Relaxed crystal structures

CaLa2FeO6 (C2/m), relaxed in r2SCAN+U:
{"group": "C2/m", "cell": {"a": 9.909, "b": 5.539, "c": 5.704, "beta": 121.23}, "sites": [["Ca", "2a", 0, 0, 0], ["La", "4i", 0.2427, 0, 0.7312], ["Fe", "2d", 0, 0.5, 0.5], ["O", "4i", 0.2622, 0, 0.1515], ["O", "8j", 0.0622, 0.2654, 0.3408]]}

MnFe2Sb3O12 (I41md), relaxed in r2SCAN+U:
{"group": "I4_1md", "cell": {"a": 6.509, "c": 18.741}, "sites": [["Mn", "4a", 0, 0, 0], ["Fe", "4a", 0, 0, 0.3328], ["Fe", "4a", 0, 0, 0.6652], ["Sb", "4a", 0, 0, 0.1606], ["Sb", "4a", 0, 0, 0.4936], ["Sb", "4a", 0, 0, 0.8277], ["O", "8b", 0, 0.2982, -0.0017], ["O", "8b", 0, 0.3009, 0.3327], ["O", "8b", 0, 0.3008, 0.6652], ["O", "8b", 0, 0.3072, 0.1599], ["O", "8b", 0, 0.3073, 0.494], ["O", "8b", 0, 0.3076, 0.8269]]}

FeSbO4 (P-421m), relaxed in r2SCAN:
{"group": "P-42_1m", "cell": {"a": 4.632, "c": 6.177}, "sites": [["Fe", "2c", 0, 0.5, 0.1132], ["Sb", "2c", 0, 0.5, 0.6278], ["O", "4e", 0.3041, 0.8041, 0.131], ["O", "4e", 0.3047, 0.8047, 0.6203]]}
